Relaxed structures: GaAs/In0.25Ga0.75As0.75P0.25 on GaAs(001)

Each layer is strained to the substrate's lattice, and an alloy is one quasirandom cell.

A superlattice of the two layers (As41Ga44In4P7), relaxed in r2SCAN:
96
Lattice="7.9917 0 0 0 7.9917 0 0 0 34.2291" pbc="T T T"
Ga 0.011 4.002 0.607
Ga 7.99 7.984 0.613
Ga 3.985 4.003 0.675
Ga 3.997 7.984 0.697
As 1.98 4.002 2.075
As 6.011 4.001 2.056
As 1.978 7.986 2.076
As 6.014 7.986 2.076
Ga 1.986 1.997 3.491
Ga 6.005 2.002 3.485
Ga 1.986 5.994 3.502
Ga 6.005 5.99 3.495
As 3.997 1.999 4.902
As 7.99 2 4.925
As 3.997 5.993 4.909
As 7.99 5.992 4.932
Ga 3.997 0.001 6.333
Ga 7.991 0.001 6.346
Ga 0 3.995 6.349
Ga 3.996 3.995 6.334
As 2.001 0.001 7.764
As 5.991 0.001 7.764
As 2.001 3.995 7.765
As 5.991 3.995 7.765
Ga 1.999 1.999 9.189
Ga 5.993 1.998 9.188
Ga 1.999 5.993 9.189
Ga 5.993 5.994 9.188
As 3.997 2 10.612
As 7.991 1.998 10.612
As 3.997 5.992 10.613
As 7.991 5.993 10.613
Ga 0.001 0.001 12.038
Ga 3.996 0.001 12.03
Ga 4 3.995 12.039
Ga 7.988 3.995 12.04
As 2.004 0.002 13.456
As 5.989 0.003 13.456
As 2 3.994 13.455
As 5.993 3.994 13.475
Ga 2.004 2 14.882
Ga 5.989 1.988 14.896
Ga 2.005 5.992 14.873
Ga 5.989 6.005 14.888
As 0.009 1.983 16.303
As 3.989 1.999 16.328
As 0.009 6.009 16.287
As 3.989 5.994 16.314
Ga 0.001 4.004 17.681
Ga 0.047 7.983 17.743
Ga 3.947 7.985 17.748
Ga 3.998 4.004 17.752
As 1.962 4.01 19.128
As 6.035 4.011 19.144
P 1.998 7.98 19.122
As 5.993 7.979 19.119
Ga 1.951 1.951 20.477
Ga 6.049 1.983 20.525
Ga 1.954 6.044 20.53
Ga 6.047 6.013 20.581
As 3.986 2.061 21.848
P 0.02 1.899 21.86
As 3.985 5.92 21.933
P 0.021 6.111 21.935
In 0.008 3.973 23.321
In 3.96 0.033 23.449
Ga 0.048 0.05 23.356
Ga 3.987 3.947 23.382
P 1.882 0.097 24.874
As 6.116 0.092 24.877
As 2.077 3.902 24.88
As 5.914 3.904 24.879
Ga 1.984 1.951 26.346
Ga 5.999 1.988 26.398
In 1.986 6.037 26.352
In 5.995 6.001 26.41
As 0.014 2.001 27.825
As 3.975 1.957 27.824
As 0.017 5.992 28.014
As 3.971 6.022 28.015
Ga 0.044 0.043 29.336
Ga 3.981 3.948 29.304
Ga 0.013 3.95 29.315
Ga 3.946 0.041 29.385
P 1.974 0.029 30.74
As 6.012 0.029 30.734
As 1.99 3.967 30.742
As 6 3.966 30.719
Ga 1.949 1.952 32.142
Ga 1.95 6.04 32.091
Ga 6.042 5.993 32.119
Ga 6.042 1.998 32.173
P 0.007 1.992 33.522
As 3.988 1.987 33.522
P 0.007 5.999 33.486
As 3.989 6.004 33.486
